Relaxed point defects in NaK3Zn12O14 (Pm)

Each is one defect in a periodic cell, named by the atoms that it adds and removes. Nearby atoms may have rearranged, and its site needn't be the most stable one. Unless it was free, the lattice is the bulk crystal's, which may come from another functional.

Li in place of one Zn atom (K9LiNa3O42Zn35, atomic moments summing to 0.9 μB), loosely relaxed in r2SCAN+rVV10:
90
Lattice="0 -9.8399 0 -10.7612 0 -0.0405 -0.003 0 -10.7952" pbc="T T T"
O -3.334 -6.57 -10.696
O -3.335 -3.272 -10.695
O -3.379 -0.001 -10.661
Zn -6.974 -8.207 -9.872
Zn -6.97 -4.923 -9.87
Zn -6.974 -1.638 -9.872
Zn -9.342 -6.563 -9.661
Zn -9.342 -3.282 -9.661
Zn -9.366 -0.003 -9.668
K -1.527 -8.223 -9.165
K -1.527 -1.62 -9.165
Zn -4.427 -6.57 -9.085
K -1.497 -4.922 -9.144
Zn -4.427 -3.273 -9.084
Zn -4.462 -0.002 -9.069
O -8.704 -8.214 -8.829
O -8.697 -4.923 -8.818
O -8.704 -1.632 -8.828
O -5.479 -8.19 -8.676
O -5.449 -4.922 -8.714
O -5.48 -1.653 -8.675
O -3.225 -6.561 -7.48
O -3.225 -3.282 -7.479
O -3.23 -0.002 -7.476
O -10.757 -6.563 -7.371
O -10.756 -3.282 -7.371
O -10.756 -0.003 -7.373
Zn -9.708 -8.202 -7.129
Zn -9.706 -4.923 -7.121
Zn -9.708 -1.643 -7.128
Na -6.581 -6.588 -6.841
Na -6.581 -3.255 -6.841
Na -6.579 -0.004 -6.828
Zn -3.935 -8.202 -6.62
Zn -3.949 -4.921 -6.635
Zn -3.934 -1.641 -6.617
Zn -1.568 -6.565 -6.251
Zn -1.567 -3.279 -6.251
Zn -1.563 -0.002 -6.247
O -8.534 -8.195 -5.578
O -8.533 -1.651 -5.578
O -5.437 -8.206 -5.515
O -8.57 -4.923 -5.549
O -5.459 -4.922 -5.539
O -5.437 -1.64 -5.513
O -2.128 -8.2 -5.315
O -2.128 -4.922 -5.31
O -2.128 -1.643 -5.314
Zn -9.113 -0.003 -4.654
Zn -9.139 -6.575 -4.625
Zn -9.139 -3.271 -4.625
Zn -6.807 -4.922 -4.251
Zn -6.782 -8.201 -4.227
Zn -6.781 -1.645 -4.225
K -3.922 -6.56 -3.807
K -3.921 -3.284 -3.806
K -3.903 -0.001 -3.797
Zn -1.016 -8.222 -3.688
Zn -0.99 -4.921 -3.718
Zn -1.016 -1.621 -3.687
O -10.72 -6.567 -3.551
O -10.72 -3.276 -3.551
O -10.7 -0.002 -3.615
O -7.497 -6.561 -3.361
O -7.498 -3.284 -3.36
O -7.492 -0.002 -3.363
O -2.131 -8.182 -2.072
O -2.128 -1.658 -2.07
O -5.352 -8.197 -1.994
O -5.352 -4.921 -1.978
O -2.1 -4.921 -2.041
O -5.352 -1.645 -1.994
K -9.273 -8.218 -1.731
Zn -6.377 -6.564 -1.694
K -9.258 -4.922 -1.708
Zn -6.377 -3.279 -1.694
K -9.273 -1.625 -1.732
Zn -6.364 -0.001 -1.697
Zn -1.45 -6.593 -1.217
Zn -1.449 -3.25 -1.217
Li -1.498 0 -1.207
Zn -3.761 -8.237 -0.907
Zn -3.798 -4.921 -0.863
Zn -3.76 -1.605 -0.907
O -7.464 -6.563 -0.076
O -7.464 -3.282 -0.075
O -7.45 -0.003 -0.083
O -0.01 -6.589 -0.024
O -0.01 -3.253 -0.024
O -0.013 -0.001 -0.04

Li in place of one Zn atom (K9LiNa3O42Zn35, charge +1), relaxed in r2SCAN+rVV10:
90
Lattice="0 -9.8399 0 -10.7612 0 -0.0405 -0.003 0 -10.7952" pbc="T T T"
O -10.745 -6.51 -10.818
O -10.737 -3.18 -10.819
O -3.241 -6.489 -10.707
O -3.255 -3.208 -10.666
O -3.303 -9.773 -10.5
Zn -6.998 -8.127 -10.087
Zn -6.936 -4.893 -9.998
Zn -6.951 -1.596 -10.002
Zn -9.283 -9.784 -9.706
Zn -9.303 -6.466 -9.66
Zn -9.279 -3.215 -9.666
K -1.417 -8.11 -9.091
K -1.43 -4.842 -9.114
Zn -4.388 -3.186 -9.056
K -1.437 -1.592 -9.105
O -5.434 -7.991 -9.039
Zn -4.307 -6.42 -9.048
Zn -4.585 -9.678 -8.941
O -8.613 -8.132 -8.836
O -8.588 -4.844 -8.778
O -5.426 -4.819 -8.837
O -8.607 -1.551 -8.771
O -5.436 -1.555 -8.836
O -3.125 -6.453 -7.511
O -3.262 -3.216 -7.415
O -10.703 -6.543 -7.267
O -0.019 -3.25 -7.28
O -0.059 -9.79 -7.245
Zn -9.666 -8.19 -7.178
Na -6.647 -7.085 -7.201
Zn -9.752 -1.611 -7.153
Zn -9.702 -4.88 -7.141
Na -6.752 -3.914 -7.051
Na -6.844 -0.761 -7.063
O -4.309 -9.619 -6.767
Zn -3.976 -4.9 -6.595
Li -3.809 -7.853 -6.424
Zn -4.058 -1.723 -6.404
Zn -1.578 -6.483 -6.246
Zn -1.599 -3.231 -6.218
O -5.491 -8.874 -6.095
Zn -1.331 -9.718 -5.834
O -5.463 -5.584 -5.654
O -8.425 -8.187 -5.649
O -8.52 -4.874 -5.594
O -5.607 -2.373 -5.581
O -8.588 -1.628 -5.587
O -2.152 -4.852 -5.251
O -2.228 -1.56 -5.308
O -2.198 -8.085 -5.235
Zn -9.094 -9.807 -4.698
Zn -9.045 -6.545 -4.686
Zn -9.133 -3.28 -4.639
Zn -6.755 -8.283 -4.458
Zn -6.721 -4.93 -4.408
Zn -6.827 -1.747 -4.326
O -0.082 -9.762 -3.884
K -3.878 -9.797 -3.759
K -3.83 -6.491 -3.659
Zn -0.958 -4.877 -3.696
K -3.863 -3.287 -3.662
Zn -1.04 -1.633 -3.668
Zn -1.016 -8.031 -3.647
O -10.617 -6.489 -3.586
O -10.711 -3.21 -3.563
O -7.334 -6.671 -3.527
O -7.384 -0.056 -3.508
O -7.478 -3.403 -3.395
O -5.297 -8.202 -1.985
O -2.105 -8.154 -2.002
O -5.319 -4.903 -1.951
O -2.082 -4.852 -2.038
O -2.123 -1.553 -2.015
O -5.318 -1.628 -1.929
Zn -6.367 -9.827 -1.781
Zn -6.367 -6.552 -1.805
K -9.304 -8.131 -1.709
K -9.296 -4.861 -1.688
Zn -6.384 -3.275 -1.748
K -9.287 -1.601 -1.715
Zn -1.477 -9.772 -1.081
Zn -1.468 -6.489 -1.079
Zn -1.438 -3.217 -1.118
Zn -3.795 -4.841 -0.814
Zn -3.835 -8.161 -0.744
Zn -3.818 -1.54 -0.749
O -7.497 -9.805 -0.194
O -7.518 -6.473 -0.226
O -10.738 -9.791 -0.054
O -7.483 -3.229 -0.137
